Relaxed structures: ZnSe/Ge on GaAs0.6875P0.3125(110)

Each layer is strained to the substrate's lattice, and an alloy is one quasirandom cell.

Bulk Ge, strained in its (110) plane (Ge4), relaxed in r2SCAN+rVV10:
{"group": "Imma", "cell": {"a": 3.948, "b": 4.017, "c": 5.584}, "sites": [["Ge", "4e", 0, 0.25, 0.6239]]}

A superlattice of the two layers (Ge16Se8Zn8), relaxed in r2SCAN:
32
Lattice="3.9485 0 0 0 5.584 0 0 0 32.1796" pbc="T T T"
Zn 0 5.568 0.948
Se 1.974 4.085 1.039
Zn 1.974 2.624 3.027
Se 0 1.221 3.062
Se 1.974 4.018 5.03
Zn 0 5.432 5.066
Zn 1.974 2.641 7.039
Se 0 1.228 7.066
Se 1.974 4.018 9.048
Zn 0 5.431 9.07
Se 0 1.226 11.08
Zn 1.974 2.639 11.051
Se 1.974 4.014 13.051
Zn 0 5.415 13.08
Se 0 1.291 15.071
Zn 1.974 2.773 15.163
Ge 1.974 4.23 17.05
Ge 0 0.038 17.214
Ge 0 1.571 19.119
Ge 1.974 2.979 19.136
Ge 0 0.17 21.122
Ge 1.974 4.345 21.149
Ge 0 1.557 23.13
Ge 1.974 2.966 23.155
Ge 0 0.174 25.137
Ge 1.974 4.35 25.162
Ge 0 1.553 27.144
Ge 1.974 2.962 27.169
Ge 0 0.188 29.157
Ge 1.974 4.364 29.172
Ge 1.974 2.832 31.076
Ge 0 1.44 31.241
